Relaxed surfaces of I2Pd33Mn10Rh (Amm2)

Miller indices refer to the conventional cell with roughly a = 3.9 Å, b = 3.9 Å, c = 94.5 Å. A slab's termination, or an adsorbate's site, needn't be the most stable one. Unless it was free, the lattice is the bulk crystal's, which may come from another functional.

A (001) slab (2 I, 10 Mn, 33 Pd and 1 Rh atoms, net moment 0.2 μB), relaxed in RPBE with the first 40 atoms held:
46
Lattice="3.9074 0 0 0 3.9363 0 0 0 59.294" pbc="T T F"
Pd 0 0 11.065
Mn 1.954 1.968 11.066
Pd 1.954 0 13.03
Pd 0 1.968 13.022
Mn 0 0 14.995
Pd 1.954 1.968 14.985
Pd 1.954 0 16.949
Pd 0 1.968 16.949
Mn 0 0 18.907
Pd 1.954 1.968 18.912
Pd 1.954 0 20.871
Pd 0 1.968 20.877
Pd 0 0 22.834
Mn 1.954 1.968 22.838
Pd 1.954 0 24.798
Pd 0 1.968 24.798
Pd 0 0 26.761
Mn 1.954 1.968 26.757
Pd 1.954 0 28.725
Pd 0 1.968 28.72
Mn 0 0 30.689
Pd 1.954 1.968 30.683
Pd 1.954 0 32.647
Pd 0 1.968 32.647
Mn 0 0 34.604
Pd 1.954 1.968 34.611
Pd 1.954 0 36.568
Pd 0 1.968 36.572
Pd 0 0 38.533
Mn 1.954 1.968 38.535
Pd 1.954 0 40.493
Pd 0 1.968 40.496
Pd 0 0 42.456
Mn 1.954 1.968 42.455
Pd 1.954 0 44.431
Pd 0 1.968 44.406
Mn 0 0 46.385
Pd 1.954 1.968 46.378
Pd 1.954 0 48.309
Pd 0 1.968 48.361
I 0 0 7.077
Pd 1.954 0 9.081
Pd 0 1.968 9.086
Pd 0 0 50.345
Rh 1.954 1.968 50.38
I 0 1.968 52.239

A (001) slab with H added as an adsorbate (1 H, 4 I, 20 Mn, 66 Pd and 2 Rh atoms, net moment 0.7 μB), relaxed in RPBE with the first 86 atoms held:
93
Lattice="3.9074 3.9363 0 -3.9074 3.9363 0 0 0 59.294" pbc="T T F"
I 0 0 5.827
I 0 3.936 5.827
Pd 0 1.968 7.836
Pd -1.954 3.936 7.831
Pd 1.954 3.936 7.831
Pd 0 5.904 7.836
Pd 0 0 9.815
Mn -1.954 1.968 9.816
Mn 1.954 1.968 9.816
Pd 0 3.936 9.815
Pd 0 1.968 11.772
Pd -1.954 3.936 11.78
Pd 1.954 3.936 11.78
Pd 0 5.904 11.772
Mn 0 0 13.745
Pd -1.954 1.968 13.735
Pd 1.954 1.968 13.735
Mn 0 3.936 13.745
Pd 0 1.968 15.699
Pd -1.954 3.936 15.699
Pd 1.954 3.936 15.699
Pd 0 5.904 15.699
Mn 0 0 17.657
Pd -1.954 1.968 17.662
Pd 1.954 1.968 17.662
Mn 0 3.936 17.657
Pd 0 1.968 19.627
Pd -1.954 3.936 19.621
Pd 1.954 3.936 19.621
Pd 0 5.904 19.627
Pd 0 0 21.584
Mn -1.954 1.968 21.588
Mn 1.954 1.968 21.588
Pd 0 3.936 21.584
Pd 0 1.968 23.548
Pd -1.954 3.936 23.548
Pd 1.954 3.936 23.548
Pd 0 5.904 23.548
Pd 0 0 25.511
Mn -1.954 1.968 25.507
Mn 1.954 1.968 25.507
Pd 0 3.936 25.511
Pd 0 1.968 27.47
Pd -1.954 3.936 27.475
Pd 1.954 3.936 27.475
Pd 0 5.904 27.47
Mn 0 0 29.439
Pd -1.954 1.968 29.433
Pd 1.954 1.968 29.433
Mn 0 3.936 29.439
Pd 0 1.968 31.397
Pd -1.954 3.936 31.397
Pd 1.954 3.936 31.397
Pd 0 5.904 31.397
Mn 0 0 33.354
Pd -1.954 1.968 33.361
Pd 1.954 1.968 33.361
Mn 0 3.936 33.354
Pd 0 1.968 35.322
Pd -1.954 3.936 35.318
Pd 1.954 3.936 35.318
Pd 0 5.904 35.322
Pd 0 0 37.283
Mn -1.954 1.968 37.285
Mn 1.954 1.968 37.285
Pd 0 3.936 37.283
Pd 0 1.968 39.246
Pd -1.954 3.936 39.243
Pd 1.954 3.936 39.243
Pd 0 5.904 39.246
Pd 0 0 41.206
Mn -1.954 1.968 41.205
Mn 1.954 1.968 41.205
Pd 0 3.936 41.206
Pd 0 1.968 43.156
Pd -1.954 3.936 43.181
Pd 1.954 3.936 43.181
Pd 0 5.904 43.156
Mn 0 0 45.135
Pd -1.954 1.968 45.128
Pd 1.954 1.968 45.128
Mn 0 3.936 45.135
Pd 0 1.968 47.111
Pd -1.954 3.936 47.059
Pd 1.954 3.936 47.059
Pd 0 5.904 47.111
Pd 0.082 3.936 49.112
Pd 3.825 3.936 49.112
Rh -1.954 2.043 49.2
H -1.954 3.936 49.185
Rh -1.954 5.83 49.2
I 0 1.968 51.085
I 0 5.904 51.085

A (001) slab with CO added as an adsorbate (1 C, 4 I, 20 Mn, 1 O, 66 Pd and 2 Rh atoms, net moment 0.5 μB), relaxed in RPBE with the first 86 atoms held:
94
Lattice="3.9074 3.9363 0 -3.9074 3.9363 0 0 0 59.294" pbc="T T F"
I 0 0 5.827
I 0 3.936 5.827
Pd 0 1.968 7.836
Pd -1.954 3.936 7.831
Pd 1.954 3.936 7.831
Pd 0 5.904 7.836
Pd 0 0 9.815
Mn -1.954 1.968 9.816
Mn 1.954 1.968 9.816
Pd 0 3.936 9.815
Pd 0 1.968 11.772
Pd -1.954 3.936 11.78
Pd 1.954 3.936 11.78
Pd 0 5.904 11.772
Mn 0 0 13.745
Pd -1.954 1.968 13.735
Pd 1.954 1.968 13.735
Mn 0 3.936 13.745
Pd 0 1.968 15.699
Pd -1.954 3.936 15.699
Pd 1.954 3.936 15.699
Pd 0 5.904 15.699
Mn 0 0 17.657
Pd -1.954 1.968 17.662
Pd 1.954 1.968 17.662
Mn 0 3.936 17.657
Pd 0 1.968 19.627
Pd -1.954 3.936 19.621
Pd 1.954 3.936 19.621
Pd 0 5.904 19.627
Pd 0 0 21.584
Mn -1.954 1.968 21.588
Mn 1.954 1.968 21.588
Pd 0 3.936 21.584
Pd 0 1.968 23.548
Pd -1.954 3.936 23.548
Pd 1.954 3.936 23.548
Pd 0 5.904 23.548
Pd 0 0 25.511
Mn -1.954 1.968 25.507
Mn 1.954 1.968 25.507
Pd 0 3.936 25.511
Pd 0 1.968 27.47
Pd -1.954 3.936 27.475
Pd 1.954 3.936 27.475
Pd 0 5.904 27.47
Mn 0 0 29.439
Pd -1.954 1.968 29.433
Pd 1.954 1.968 29.433
Mn 0 3.936 29.439
Pd 0 1.968 31.397
Pd -1.954 3.936 31.397
Pd 1.954 3.936 31.397
Pd 0 5.904 31.397
Mn 0 0 33.354
Pd -1.954 1.968 33.361
Pd 1.954 1.968 33.361
Mn 0 3.936 33.354
Pd 0 1.968 35.322
Pd -1.954 3.936 35.318
Pd 1.954 3.936 35.318
Pd 0 5.904 35.322
Pd 0 0 37.283
Mn -1.954 1.968 37.285
Mn 1.954 1.968 37.285
Pd 0 3.936 37.283
Pd 0 1.968 39.246
Pd -1.954 3.936 39.243
Pd 1.954 3.936 39.243
Pd 0 5.904 39.246
Pd 0 0 41.206
Mn -1.954 1.968 41.205
Mn 1.954 1.968 41.205
Pd 0 3.936 41.206
Pd 0 1.968 43.156
Pd -1.954 3.936 43.181
Pd 1.954 3.936 43.181
Pd 0 5.904 43.156
Mn 0 0 45.135
Pd -1.954 1.968 45.128
Pd 1.954 1.968 45.128
Mn 0 3.936 45.135
Pd 0 1.968 47.111
Pd -1.954 3.936 47.059
Pd 1.954 3.936 47.059
Pd 0 5.904 47.111
Rh -1.954 1.969 49.128
Rh 1.954 1.969 49.128
Pd 0 3.938 49.096
Pd 0 7.872 49.096
I 0.001 1.968 51.001
I -0.001 5.905 51.008
C -2.002 3.887 55.203
O -2.472 4.647 55.91
